Relaxed structures from a DFT study of interstitial H near the interface of h-BN on monolayer MoS2

They can include metastable forms and reference structures, such as a clean host or a free molecule. Learned potentials proposed many of the starting structures, and made any amorphous part.

A periodic cell (B126HMo26N126S52, charge -1), relaxed in r2SCAN+rVV10:
331
Lattice="11.4384 0 0 0 19.8119 0 0 0 16.3476" pbc="T T T"
S 1.818 1.15 1.447
S 10.989 18.601 1.438
S 4.867 0.382 1.51
S 3.95 3.439 1.521
S 6.142 5.709 1.542
S 3.047 6.462 1.541
S 11.416 7.223 1.539
S 8.332 7.992 1.529
S 5.251 8.748 1.528
S 2.175 9.509 1.526
S 10.539 10.271 1.521
S 7.458 11.037 1.517
S 4.379 11.8 1.516
S 1.304 12.557 1.51
S 9.665 13.319 1.506
S 6.589 14.091 1.51
S 3.515 14.85 1.504
S 0.434 15.591 1.489
S 8.789 16.375 1.501
S 5.733 17.156 1.514
S 2.653 17.892 1.486
S 7.929 19.466 1.548
S 10.091 1.925 1.582
S 7.049 2.67 1.559
S 0.831 4.181 1.56
S 9.223 4.937 1.566
Mo 0.048 0.574 2.893
Mo 0.878 17.376 3.027
Mo 3.091 19.678 3.036
Mo 5.258 2.164 3.078
Mo 2.191 2.903 3.064
Mo 7.451 4.456 3.114
Mo 4.38 5.205 3.092
Mo 1.291 5.959 3.104
Mo 9.649 6.743 3.094
Mo 6.573 7.492 3.09
Mo 3.493 8.247 3.087
Mo 0.417 9.009 3.084
Mo 8.776 9.776 3.077
Mo 5.697 10.534 3.076
Mo 2.619 11.295 3.073
Mo 10.982 12.056 3.068
Mo 7.905 12.82 3.066
Mo 4.828 13.582 3.065
Mo 1.749 14.34 3.058
Mo 10.111 15.101 3.053
Mo 7.038 15.866 3.064
Mo 3.962 16.63 3.052
Mo 9.254 18.147 3.05
Mo 6.167 18.929 3.082
Mo 8.349 1.427 3.165
Mo 10.512 3.684 3.171
S 4.822 0.374 4.625
S 1.711 1.111 4.57
S 3.928 3.419 4.634
S 3.057 6.473 4.648
S 8.33 8.015 4.644
S 5.252 8.764 4.64
S 2.175 9.524 4.637
S 10.537 10.287 4.631
S 7.46 11.05 4.628
S 4.379 11.811 4.626
S 1.301 12.573 4.621
S 9.668 13.334 4.617
S 6.59 14.094 4.621
S 3.508 14.86 4.612
S 0.432 15.62 4.605
S 8.804 16.379 4.609
S 5.716 17.138 4.618
S 2.631 17.901 4.587
S 11.014 18.698 4.564
S 7.929 19.403 4.647
S 6.958 2.685 4.669
S 0.884 4.172 4.663
S 9.194 5.015 4.677
S 6.125 5.725 4.659
S 11.415 7.242 4.65
S 9.782 2.212 5.056
H 10.745 1.294 5.251
N 11.163 12.691 7.933
B 11.436 14.107 7.918
N 1.36 14.577 7.924
B 8.983 14.578 7.944
N 10.346 15.05 7.914
B 1.631 15.994 7.925
N 2.993 16.465 7.935
B 10.619 16.466 7.93
N 0.542 16.938 7.936
B 8.168 16.937 7.949
B 5.716 17.409 7.942
B 3.265 17.881 7.944
N 4.627 18.353 7.941
B 2.448 0.428 8.011
N 6.262 0.427 7.983
N 3.809 0.899 7.989
B 6.534 1.842 8.01
B 4.081 2.314 7.992
N 5.443 2.785 7.986
N 2.991 3.257 8.016
B 5.716 4.199 7.975
B 3.264 4.671 7.986
N 7.079 4.671 7.994
B 0.813 5.142 8.027
N 4.626 5.143 7.961
N 2.174 5.614 7.993
B 9.801 5.613 8.027
B 7.351 6.086 7.984
N 11.162 6.086 8.012
B 4.899 6.559 7.968
N 8.712 6.558 7.995
B 2.448 7.029 7.974
N 6.261 7.031 7.978
N 3.81 7.503 7.979
B 11.435 7.501 7.974
N 1.359 7.973 7.968
B 8.984 7.974 7.983
B 6.533 8.446 8.005
N 10.346 8.445 7.967
B 4.083 8.918 8.007
N 7.895 8.918 8.005
B 1.632 9.389 7.973
N 5.444 9.39 8.036
N 2.994 9.861 8.009
B 10.618 9.861 7.96
N 0.542 10.332 7.958
B 8.166 10.334 8.009
N 9.528 10.805 7.978
B 3.266 11.276 8.018
N 7.078 11.277 8.047
B 0.815 11.748 7.954
N 2.177 12.219 7.983
B 9.8 12.22 7.959
B 7.349 12.691 8.019
B 4.899 13.163 8.028
N 8.711 13.163 7.976
B 2.449 13.634 7.965
N 6.26 13.634 8.026
N 3.81 14.105 7.993
B 6.533 15.049 7.978
B 4.082 15.521 7.959
N 7.894 15.521 7.953
N 5.444 15.992 7.961
N 9.53 17.41 7.959
N 7.079 17.881 7.954
B 0.814 18.353 7.982
N 2.175 18.825 7.981
B 9.802 18.824 8.015
B 7.351 19.296 7.986
N 11.164 19.296 8.045
B 4.899 19.768 7.961
N 8.713 19.768 8.043
B 11.437 0.898 8.101
N 1.359 1.37 8.076
B 8.984 1.37 8.095
N 10.347 1.84 8.148
N 7.895 2.313 8.075
B 1.63 2.785 8.062
B 10.618 3.257 8.114
N 0.54 3.728 8.087
B 8.168 3.727 8.051
N 9.529 4.2 8.087
B 5.716 10.805 8.051
N 4.627 11.748 8.056
N 5.723 10.799 11.25
N 3.272 11.271 11.246
B 7.085 11.271 11.248
N 0.821 11.742 11.244
B 4.634 11.743 11.245
B 2.182 12.214 11.242
N 9.808 12.214 11.242
N 7.357 12.686 11.241
B 11.17 12.686 11.24
N 4.906 13.158 11.239
B 8.719 13.158 11.239
N 2.455 13.629 11.236
B 6.268 13.63 11.239
N 0.004 14.101 11.235
B 3.817 14.101 11.236
B 1.365 14.573 11.234
N 8.991 14.573 11.236
N 6.54 15.045 11.237
B 10.353 15.045 11.236
N 4.089 15.516 11.235
B 7.902 15.517 11.239
N 1.638 15.988 11.234
B 5.451 15.988 11.238
B 3 16.46 11.237
N 10.625 16.46 11.238
B 0.548 16.932 11.24
N 8.174 16.932 11.244
N 5.723 17.403 11.244
B 9.536 17.403 11.247
N 3.272 17.875 11.242
N 0.821 18.346 11.248
B 4.633 18.347 11.248
B 2.183 18.818 11.25
N 2.455 0.421 11.259
B 6.267 0.421 11.268
N 0.004 0.893 11.272
B 3.816 0.893 11.264
B 1.365 1.365 11.27
N 8.991 1.365 11.284
N 6.54 1.836 11.281
B 10.353 1.836 11.284
N 4.089 2.308 11.273
B 7.901 2.308 11.288
N 1.638 2.78 11.277
B 5.45 2.78 11.28
B 2.999 3.252 11.276
N 10.625 3.252 11.29
B 0.548 3.723 11.284
N 8.174 3.724 11.294
N 5.723 4.195 11.284
B 9.536 4.195 11.292
N 3.272 4.667 11.277
B 7.085 4.667 11.288
N 0.821 5.139 11.283
B 4.633 5.138 11.279
B 2.182 5.61 11.277
N 9.808 5.611 11.289
N 7.357 6.082 11.283
B 11.17 6.082 11.282
N 4.906 6.554 11.275
B 8.719 6.553 11.282
N 2.455 7.026 11.272
B 6.268 7.025 11.275
N 0.004 7.497 11.273
B 3.817 7.497 11.269
B 1.365 7.969 11.268
N 8.991 7.969 11.272
N 6.54 8.44 11.266
B 10.353 8.441 11.267
N 4.089 8.912 11.261
B 7.902 8.912 11.264
N 1.638 9.384 11.258
B 5.451 9.384 11.259
B 3 9.856 11.255
N 10.625 9.856 11.256
B 0.548 10.327 11.253
N 8.174 10.327 11.253
B 9.536 10.799 11.251
B 7.085 17.875 11.25
N 9.808 18.818 11.258
N 7.357 19.29 11.263
B 11.17 19.29 11.26
N 4.906 19.761 11.259
B 8.718 19.762 11.27
N 1.37 1.36 14.449
N 7.088 11.265 14.448
N 4.638 11.736 14.434
B 4.91 13.151 14.449
N 6.271 13.623 14.45
B 2.458 0.417 14.491
B 0.009 0.888 14.454
N 3.82 0.888 14.523
B 8.997 1.359 14.501
N 10.358 1.83 14.462
B 4.093 2.302 14.547
N 7.907 2.301 14.533
B 1.641 2.773 14.487
N 3.003 3.245 14.527
B 10.63 3.244 14.491
N 0.552 3.717 14.488
N 9.54 4.188 14.524
B 0.824 5.131 14.537
B 6.544 8.435 14.528
B 4.094 8.906 14.516
N 7.906 8.907 14.523
B 1.643 9.378 14.543
N 5.456 9.379 14.483
N 3.005 9.85 14.502
N 0.553 10.321 14.546
B 8.177 10.322 14.498
B 5.727 10.793 14.45
N 9.539 10.794 14.522
B 3.277 11.264 14.476
B 0.826 11.736 14.533
N 2.188 12.207 14.498
B 9.811 12.209 14.524
B 7.36 12.68 14.463
N 11.174 12.68 14.543
N 8.722 13.151 14.498
B 2.46 13.623 14.504
B 0.008 14.095 14.548
N 3.821 14.094 14.475
N 1.371 14.566 14.537
B 8.994 14.567 14.525
B 6.544 15.037 14.496
N 10.357 15.038 14.549
B 4.093 15.509 14.508
N 7.905 15.509 14.518
B 1.642 15.982 14.534
N 5.455 15.981 14.513
N 3.004 16.453 14.526
B 10.63 16.455 14.537
N 0.553 16.926 14.527
B 8.179 16.925 14.534
B 5.727 17.397 14.542
N 9.541 17.398 14.522
B 3.276 17.87 14.529
N 7.089 17.868 14.542
B 0.825 18.342 14.496
N 4.638 18.34 14.544
N 2.187 18.813 14.498
B 9.814 18.813 14.497
B 7.363 19.284 14.54
N 11.175 19.285 14.461
B 4.91 19.756 14.548
N 8.725 19.756 14.503
N 6.273 0.415 14.551
B 6.546 1.83 14.559
N 5.455 2.773 14.576
B 8.18 3.716 14.553
B 5.728 4.188 14.593
B 3.275 4.66 14.564
N 7.09 4.66 14.588
N 4.638 5.133 14.594
N 2.186 5.604 14.557
B 9.812 5.602 14.555
B 7.362 6.075 14.584
N 11.174 6.075 14.553
B 4.91 6.548 14.581
N 8.723 6.547 14.573
B 2.459 7.019 14.567
N 6.272 7.021 14.573
B 0.008 7.49 14.57
N 3.821 7.492 14.559
N 1.37 7.963 14.565
B 8.995 7.963 14.56
N 10.357 8.435 14.567
B 10.629 9.85 14.552

A periodic cell (B126HMo26N126S52, net moment 1 μB), relaxed in r2SCAN+rVV10:
331
Lattice="11.4384 0 0 0 19.8119 0 0 0 16.3476" pbc="T T T"
S 5.205 0.461 1.503
S 2.125 1.224 1.526
S 7.388 2.771 1.482
S 4.322 3.52 1.509
S 1.246 4.277 1.531
S 9.624 5.033 1.538
S 6.537 5.8 1.521
S 3.454 6.562 1.518
S 0.371 7.323 1.525
S 8.736 8.081 1.526
S 5.657 8.844 1.521
S 2.571 9.607 1.521
S 10.93 10.37 1.522
S 7.856 11.129 1.521
S 4.775 11.892 1.519
S 1.691 12.656 1.52
S 10.053 13.417 1.52
S 6.976 14.175 1.516
S 3.892 14.937 1.517
S 0.813 15.704 1.522
S 9.176 16.461 1.518
S 6.086 17.213 1.507
S 3.009 17.983 1.516
S 11.378 18.758 1.534
S 8.282 19.483 1.481
S 10.501 1.992 1.56
Mo 8.68 1.464 2.997
Mo 0.389 0.717 3.111
Mo 5.644 2.247 3.055
Mo 2.579 3.008 3.076
Mo 10.947 3.774 3.114
Mo 7.855 4.527 3.077
Mo 4.773 5.29 3.072
Mo 1.699 6.06 3.078
Mo 10.055 6.815 3.086
Mo 6.973 7.575 3.079
Mo 3.895 8.339 3.076
Mo 0.813 9.102 3.079
Mo 9.173 9.862 3.079
Mo 6.095 10.623 3.076
Mo 3.013 11.386 3.076
Mo 11.371 12.149 3.077
Mo 8.294 12.909 3.075
Mo 5.215 13.67 3.073
Mo 2.133 14.432 3.075
Mo 10.492 15.193 3.076
Mo 7.412 15.954 3.069
Mo 4.332 16.714 3.07
Mo 1.255 17.479 3.08
Mo 9.613 18.242 3.074
Mo 6.528 18.995 3.053
Mo 3.459 19.762 3.067
S 5.221 0.462 4.611
S 2.169 1.22 4.634
S 7.414 2.736 4.606
S 4.34 3.511 4.627
S 1.281 4.294 4.639
S 9.602 5.046 4.646
S 6.532 5.794 4.631
S 3.461 6.562 4.632
S 0.377 7.327 4.638
S 8.731 8.086 4.636
S 5.654 8.845 4.633
S 2.574 9.609 4.632
S 10.931 10.372 4.634
S 7.854 11.133 4.633
S 4.776 11.895 4.631
S 1.693 12.657 4.632
S 10.051 13.418 4.633
S 6.975 14.181 4.629
S 3.896 14.941 4.628
S 0.814 15.699 4.633
S 9.168 16.463 4.628
S 6.092 17.227 4.621
S 3.021 17.986 4.629
S 11.369 18.734 4.641
S 8.285 19.523 4.604
S 10.61 2.02 4.784
H 0.148 2.302 5.729
N 4.514 5.112 7.94
B 9.688 12.187 7.943
N 8.598 13.13 7.932
B 11.323 14.074 7.945
B 8.871 14.546 7.929
N 10.233 15.018 7.928
N 7.782 15.49 7.937
N 5.33 15.96 7.95
N 2.879 16.432 7.95
N 4.514 18.32 7.949
B 2.335 0.394 7.989
N 6.149 0.394 7.995
N 3.696 0.866 7.962
N 1.244 1.338 8.03
B 6.421 1.808 7.999
B 3.97 2.28 7.959
N 7.782 2.28 8.042
B 1.519 2.754 8.012
N 5.331 2.752 7.962
N 2.879 3.224 7.962
N 0.427 3.696 8.021
B 8.053 3.695 8.017
B 5.603 4.167 7.955
N 9.415 4.167 8.031
B 3.152 4.641 7.951
N 6.965 4.639 7.973
B 0.701 5.113 7.984
N 2.062 5.584 7.96
B 9.687 5.583 7.987
B 7.237 6.055 7.965
N 11.05 6.055 7.975
B 4.786 6.528 7.966
N 8.599 6.526 7.962
B 2.336 7 7.981
N 6.148 6.999 7.969
N 3.697 7.471 7.994
B 11.323 7.471 7.97
N 1.246 7.942 7.991
B 8.871 7.942 7.958
B 6.419 8.415 7.991
N 10.233 8.414 7.958
B 3.969 8.886 8.031
N 7.781 8.886 7.971
B 1.519 9.358 8.016
N 5.331 9.358 8.034
B 10.506 9.829 7.966
N 0.43 10.3 7.998
B 8.053 10.301 7.972
B 5.602 10.773 8.033
N 9.416 10.772 7.952
N 6.964 11.244 7.997
B 0.702 11.715 7.995
N 2.063 12.187 8.029
B 7.236 12.659 7.969
N 11.051 12.658 7.952
B 4.785 13.13 8.014
B 2.335 13.601 7.998
N 6.146 13.602 7.979
N 3.696 14.073 7.999
N 1.246 14.545 7.962
B 6.42 15.017 7.953
B 3.969 15.488 7.962
B 1.518 15.961 7.956
B 10.505 16.433 7.96
N 0.429 16.905 7.967
B 8.055 16.905 7.966
B 5.604 17.376 7.954
N 9.416 17.377 7.989
B 3.152 17.848 7.953
N 6.966 17.848 7.978
B 0.7 18.32 8
N 2.062 18.792 7.978
B 9.688 18.791 8.038
B 7.238 19.263 8.011
B 4.787 19.734 7.965
B 11.321 0.864 8.073
B 8.869 1.337 8.069
N 10.233 1.81 8.088
B 10.502 3.226 8.062
N 2.88 9.829 8.053
B 3.152 11.244 8.052
N 4.513 11.716 8.054
N 11.05 19.263 8.054
N 8.599 19.735 8.058
B 4.511 11.715 11.25
B 2.06 12.187 11.25
N 9.686 12.187 11.25
N 7.235 12.659 11.249
B 11.047 12.658 11.25
N 4.784 13.131 11.248
B 8.596 13.13 11.249
N 2.333 13.602 11.249
B 6.145 13.602 11.248
B 3.694 14.074 11.248
N 11.32 14.074 11.249
B 1.243 14.545 11.25
N 8.869 14.545 11.248
N 6.418 15.017 11.247
B 10.231 15.017 11.25
N 3.967 15.489 11.248
B 7.779 15.489 11.248
B 5.328 15.96 11.248
N 8.052 16.904 11.249
N 5.601 17.376 11.248
B 6.962 17.847 11.25
N 2.333 0.394 11.261
B 6.145 0.394 11.254
B 3.694 0.866 11.259
N 11.32 0.866 11.264
B 1.243 1.337 11.265
N 8.869 1.337 11.26
N 6.418 1.809 11.257
B 10.23 1.809 11.265
N 3.967 2.281 11.26
B 7.779 2.281 11.26
N 1.516 2.753 11.266
B 5.328 2.752 11.259
B 2.877 3.224 11.264
N 10.503 3.225 11.267
B 0.426 3.696 11.268
N 8.052 3.696 11.261
N 5.601 4.168 11.259
B 9.413 4.168 11.265
N 3.15 4.639 11.262
B 6.963 4.639 11.26
N 0.699 5.111 11.266
B 4.511 5.111 11.26
B 2.06 5.583 11.263
N 9.686 5.583 11.264
N 7.235 6.055 11.259
B 11.047 6.055 11.264
N 4.784 6.526 11.257
B 8.597 6.527 11.26
N 2.333 6.998 11.259
B 6.146 6.998 11.257
B 3.694 7.47 11.257
N 11.32 7.47 11.26
B 1.243 7.942 11.258
N 8.869 7.941 11.257
N 6.418 8.413 11.254
B 10.23 8.413 11.257
N 3.967 8.885 11.254
B 7.779 8.885 11.255
N 1.515 9.356 11.254
B 5.328 9.357 11.253
B 2.877 9.828 11.253
N 10.503 9.828 11.254
B 0.426 10.3 11.253
N 8.052 10.3 11.252
N 5.601 10.772 11.251
B 9.413 10.772 11.252
N 3.15 11.243 11.25
B 6.962 11.243 11.25
N 0.698 11.715 11.251
N 1.516 15.96 11.251
B 2.877 16.432 11.251
N 10.503 16.432 11.251
B 0.426 16.904 11.253
B 9.414 17.375 11.252
N 3.15 17.847 11.252
N 0.699 18.319 11.257
B 4.511 18.319 11.252
B 2.06 18.79 11.258
N 9.686 18.791 11.256
N 7.234 19.262 11.252
B 11.048 19.262 11.26
N 4.783 19.734 11.254
B 8.596 19.734 11.257
B 3.147 11.243 14.448
N 4.508 11.715 14.444
N 8.594 19.734 14.446
B 2.329 0.395 14.535
N 6.144 0.394 14.501
B 11.316 0.866 14.478
N 1.239 1.338 14.511
B 8.866 1.337 14.452
B 6.416 1.808 14.505
N 10.227 1.809 14.458
N 7.777 2.28 14.47
B 1.511 2.752 14.538
N 5.326 2.752 14.548
B 10.499 3.223 14.497
N 0.422 3.695 14.529
B 8.049 3.695 14.506
N 9.41 4.167 14.51
N 6.96 4.638 14.54
B 9.683 5.582 14.545
B 4.781 6.527 14.545
B 2.33 6.999 14.537
N 6.142 6.999 14.541
N 3.692 7.471 14.516
B 11.318 7.47 14.55
N 1.241 7.942 14.524
B 6.414 8.414 14.517
B 3.964 8.886 14.475
N 7.776 8.886 14.537
B 1.514 9.357 14.492
N 5.325 9.357 14.471
N 2.875 9.828 14.451
B 10.501 9.828 14.541
N 0.424 10.3 14.507
B 8.048 10.3 14.533
B 5.597 10.772 14.469
N 6.958 11.244 14.504
B 0.697 11.714 14.506
N 2.058 12.186 14.47
B 7.231 12.658 14.528
N 11.046 12.658 14.547
B 4.78 13.129 14.482
B 2.33 13.601 14.499
N 6.141 13.601 14.515
N 3.691 14.073 14.495
N 1.241 14.544 14.537
B 6.414 15.017 14.539
B 3.963 15.488 14.531
B 1.512 15.96 14.545
N 5.325 15.96 14.54
N 2.874 16.432 14.548
B 10.5 16.433 14.542
N 0.423 16.905 14.539
B 8.05 16.905 14.527
B 5.599 17.376 14.537
N 9.411 17.377 14.511
B 3.147 17.848 14.549
N 6.961 17.848 14.513
B 0.695 18.32 14.517
N 4.509 18.319 14.547
N 2.057 18.791 14.536
B 9.683 18.792 14.473
B 7.233 19.263 14.484
N 11.044 19.263 14.475
B 4.782 19.734 14.536
N 3.691 0.866 14.55
B 3.964 2.28 14.56
N 2.873 3.224 14.572
B 5.598 4.167 14.557
B 3.147 4.639 14.575
B 0.695 5.11 14.554
N 4.509 5.111 14.575
N 2.057 5.583 14.568
B 7.232 6.054 14.55
N 11.044 6.054 14.556
N 8.593 6.526 14.558
B 8.866 7.942 14.556
N 10.228 8.413 14.556
N 9.411 10.771 14.551
B 9.683 12.187 14.557
N 8.593 13.13 14.565
B 11.318 14.073 14.554
B 8.866 14.546 14.567
N 10.228 15.017 14.57
N 7.776 15.489 14.556

A periodic cell (B126HMo26N126S52, charge +1), relaxed in r2SCAN+rVV10:
331
Lattice="11.4384 0 0 0 19.8119 0 0 0 16.3476" pbc="T T T"
S 5.073 0.752 1.514
S 2.001 1.519 1.511
S 10.353 2.284 1.51
S 7.272 3.041 1.515
S 4.197 3.802 1.517
S 1.118 4.567 1.518
S 9.476 5.328 1.518
S 6.397 6.085 1.52
S 3.316 6.848 1.521
S 0.237 7.612 1.522
S 8.598 8.371 1.522
S 5.518 9.133 1.522
S 2.436 9.896 1.522
S 10.796 10.657 1.522
S 7.72 11.418 1.522
S 4.638 12.18 1.522
S 1.557 12.94 1.521
S 9.916 13.7 1.519
S 6.836 14.463 1.52
S 3.757 15.224 1.52
S 0.678 15.981 1.514
S 9.03 16.744 1.512
S 5.952 17.511 1.516
S 2.88 18.272 1.513
S 11.235 19.036 1.513
S 8.146 19.802 1.51
Mo 3.314 0.242 3.069
Mo 0.238 1.016 3.062
Mo 8.593 1.768 3.067
Mo 5.514 2.529 3.072
Mo 2.438 3.293 3.072
Mo 10.796 4.057 3.072
Mo 7.716 4.815 3.074
Mo 4.637 5.577 3.076
Mo 1.557 6.341 3.077
Mo 9.917 7.102 3.077
Mo 6.838 7.862 3.078
Mo 3.757 8.625 3.078
Mo 0.677 9.389 3.079
Mo 9.038 10.15 3.079
Mo 5.959 10.911 3.079
Mo 2.877 11.673 3.079
Mo 11.236 12.434 3.077
Mo 8.158 13.196 3.077
Mo 5.077 13.957 3.077
Mo 1.997 14.717 3.075
Mo 10.355 15.48 3.071
Mo 7.273 16.242 3.073
Mo 4.196 17.004 3.073
Mo 1.122 17.759 3.066
Mo 9.462 18.527 3.062
Mo 6.39 19.292 3.07
S 5.071 0.751 4.626
S 1.997 1.516 4.623
S 10.354 2.279 4.622
S 7.274 3.036 4.627
S 4.196 3.798 4.63
S 1.117 4.563 4.629
S 9.476 5.324 4.63
S 6.397 6.082 4.632
S 3.316 6.845 4.633
S 0.236 7.61 4.633
S 8.598 8.37 4.634
S 5.519 9.132 4.634
S 2.436 9.896 4.635
S 10.796 10.658 4.635
S 7.72 11.42 4.635
S 4.639 12.182 4.635
S 1.557 12.942 4.634
S 9.917 13.705 4.631
S 6.837 14.467 4.632
S 3.757 15.227 4.631
S 0.677 15.986 4.627
S 9.032 16.75 4.624
S 5.953 17.514 4.628
S 2.877 18.274 4.625
S 11.232 19.039 4.594
S 8.149 19.802 4.622
H 11.094 19.165 6.707
N 11.087 19.174 7.77
N 5.371 2.662 7.943
B 9.73 12.096 7.946
N 11.092 12.57 7.938
B 2.38 0.308 8.004
N 6.184 0.303 7.992
N 3.732 0.775 7.971
B 11.372 0.839 8.009
N 1.285 1.253 8.025
B 8.904 1.254 8.033
B 6.457 1.72 7.975
N 10.272 1.725 8.048
B 4.009 2.195 7.957
N 7.823 2.189 7.995
B 1.563 2.681 8.003
N 2.921 3.138 7.965
B 10.546 3.153 8.018
N 0.469 3.611 7.999
B 8.094 3.611 7.978
B 5.644 4.082 7.951
N 9.456 4.082 7.987
B 3.196 4.558 7.963
N 7.007 4.55 7.957
B 0.744 5.032 7.972
N 4.557 5.024 7.961
N 2.106 5.497 7.971
B 9.729 5.501 7.965
B 7.279 5.969 7.976
N 11.092 5.968 7.958
B 4.83 6.441 8.001
N 8.64 6.44 7.965
B 2.379 6.914 7.995
N 6.191 6.911 8.009
N 3.74 7.382 8.028
B 11.366 7.386 7.963
N 1.289 7.854 7.988
B 8.913 7.856 7.974
B 6.463 8.326 8.032
N 10.275 8.326 7.958
N 7.824 8.798 8.007
B 1.562 9.268 8.003
N 2.923 9.738 8.045
B 10.548 9.741 7.959
N 0.472 10.211 7.971
B 8.095 10.211 7.995
B 5.645 10.681 8.049
N 9.457 10.684 7.957
B 3.195 11.151 8.032
N 7.006 11.154 8.018
B 0.744 11.624 7.966
N 4.556 11.623 8.044
N 2.106 12.095 7.993
B 7.278 12.566 7.986
B 4.828 13.034 8.005
N 8.64 13.042 7.952
B 2.379 13.505 7.982
N 6.188 13.51 7.987
N 3.738 13.98 7.985
B 11.365 13.98 7.956
N 1.288 14.453 7.972
B 8.91 14.452 7.965
B 6.458 14.92 7.976
N 10.275 14.931 7.966
B 4.012 15.39 7.976
N 7.821 15.397 7.982
B 1.568 15.856 7.999
N 5.371 15.868 7.97
N 2.921 16.34 7.99
B 10.544 16.333 8.007
N 0.472 16.811 8.022
B 8.081 16.804 8.017
B 5.641 17.279 7.985
N 9.452 17.284 8.036
B 3.203 17.747 8.003
N 7.003 17.755 8.013
B 0.786 18.188 8.002
N 4.554 18.227 7.985
N 2.105 18.699 8.023
B 9.668 18.68 8.015
B 7.261 19.168 8.028
B 4.823 19.642 7.981
B 4.013 8.797 8.053
N 5.374 9.268 8.067
N 8.633 19.643 8.053
N 2.375 0.306 11.242
N 11.362 0.778 11.221
B 1.287 1.252 11.244
N 8.911 1.25 11.24
B 10.271 1.724 11.243
N 1.558 2.665 11.248
N 10.545 3.137 11.247
N 10.545 16.344 11.242
B 0.469 16.813 11.244
B 9.455 17.285 11.245
N 0.741 18.232 11.221
B 2.105 18.703 11.245
N 9.728 18.703 11.221
N 7.277 19.175 11.25
B 11.09 19.175 11.237
B 8.637 19.648 11.244
B 6.187 0.308 11.26
B 3.738 0.779 11.258
N 6.46 1.722 11.257
N 4.009 2.193 11.257
B 7.821 2.195 11.256
B 5.371 2.667 11.262
B 2.92 3.138 11.259
B 0.468 3.61 11.254
N 8.094 3.608 11.255
N 5.643 4.08 11.259
B 9.455 4.082 11.257
N 3.191 4.551 11.259
B 7.004 4.553 11.26
N 0.74 5.023 11.256
B 4.553 5.025 11.261
B 2.102 5.496 11.26
N 9.727 5.495 11.257
N 7.276 5.966 11.258
B 11.089 5.968 11.259
N 4.825 6.438 11.259
B 8.638 6.439 11.259
N 2.374 6.91 11.258
B 6.187 6.911 11.259
B 3.736 7.382 11.259
N 11.361 7.381 11.258
B 1.284 7.854 11.259
N 8.91 7.853 11.258
N 6.459 8.325 11.258
B 10.272 8.325 11.259
N 4.008 8.797 11.258
B 7.821 8.797 11.259
N 1.556 9.268 11.258
B 5.37 9.268 11.259
B 2.919 9.74 11.259
N 10.544 9.74 11.258
B 0.467 10.211 11.26
N 8.093 10.212 11.258
N 5.642 10.684 11.259
B 9.455 10.683 11.26
N 3.191 11.155 11.259
B 7.004 11.155 11.261
N 0.74 11.627 11.259
B 4.553 11.626 11.261
B 2.102 12.098 11.262
N 9.727 12.099 11.259
N 7.276 12.571 11.261
B 11.089 12.569 11.261
N 4.825 13.043 11.262
B 8.638 13.041 11.262
N 2.374 13.514 11.261
B 6.187 13.513 11.264
B 3.736 13.985 11.264
N 11.362 13.986 11.257
B 1.285 14.455 11.26
N 8.911 14.457 11.258
N 6.46 14.93 11.262
B 10.272 14.927 11.257
N 4.009 15.401 11.261
B 7.821 15.399 11.261
N 1.558 15.873 11.25
B 5.371 15.872 11.265
B 2.92 16.343 11.259
N 8.094 16.816 11.25
N 5.643 17.288 11.26
N 3.192 17.76 11.251
B 7.004 17.759 11.258
B 4.554 18.232 11.261
N 4.826 19.647 11.258
N 5.369 9.269 14.446
B 9.726 18.703 14.446
N 11.088 19.175 14.426
B 2.372 0.307 14.507
N 6.186 0.306 14.534
N 3.733 0.778 14.548
B 11.36 0.778 14.451
N 1.282 1.25 14.482
B 8.909 1.249 14.472
B 6.459 1.721 14.545
N 10.27 1.721 14.457
N 7.82 2.192 14.517
B 1.555 2.665 14.523
B 10.543 3.136 14.505
N 0.466 3.608 14.525
B 8.092 3.608 14.538
N 9.454 4.079 14.533
B 0.739 5.024 14.547
N 2.101 5.496 14.546
B 7.275 5.968 14.537
B 4.824 6.44 14.512
N 8.637 6.439 14.547
B 2.374 6.912 14.518
N 6.186 6.912 14.503
N 3.736 7.383 14.484
B 11.361 7.383 14.549
N 1.285 7.854 14.523
B 8.909 7.855 14.538
B 6.458 8.327 14.481
B 4.008 8.798 14.46
N 7.819 8.798 14.505
B 1.557 9.269 14.51
N 2.918 9.74 14.467
N 0.468 10.212 14.543
B 8.091 10.213 14.519
B 5.641 10.684 14.466
B 3.191 11.155 14.484
N 7.002 11.156 14.497
N 4.551 11.627 14.472
N 2.101 12.098 14.525
B 7.274 12.57 14.532
B 4.824 13.041 14.514
B 2.373 13.513 14.542
N 6.185 13.514 14.532
N 3.735 13.985 14.538
B 6.458 14.929 14.549
N 7.82 15.402 14.545
B 1.556 15.873 14.533
N 2.917 16.345 14.542
B 10.543 16.345 14.505
N 0.467 16.818 14.492
B 8.093 16.816 14.512
B 5.641 17.288 14.545
N 9.455 17.289 14.473
B 3.189 17.76 14.531
N 7.004 17.76 14.516
B 0.738 18.232 14.468
N 4.551 18.232 14.547
N 2.1 18.704 14.492
B 7.276 19.175 14.501
B 4.824 19.647 14.547
N 8.637 19.646 14.453
B 4.006 2.193 14.565
N 5.369 2.665 14.576
N 2.917 3.137 14.561
B 5.641 4.081 14.566
B 3.19 4.553 14.556
N 7.003 4.552 14.556
N 4.552 5.025 14.555
B 9.726 5.496 14.551
N 11.088 5.967 14.557
N 10.271 8.326 14.554
B 10.544 9.741 14.554
N 9.453 10.684 14.557
B 0.74 11.627 14.551
B 9.726 12.099 14.571
N 11.088 12.571 14.581
N 8.636 13.043 14.567
B 11.361 13.986 14.566
N 1.284 14.458 14.556
B 8.909 14.458 14.557
N 10.271 14.931 14.552
B 4.007 15.4 14.551
N 5.369 15.873 14.556
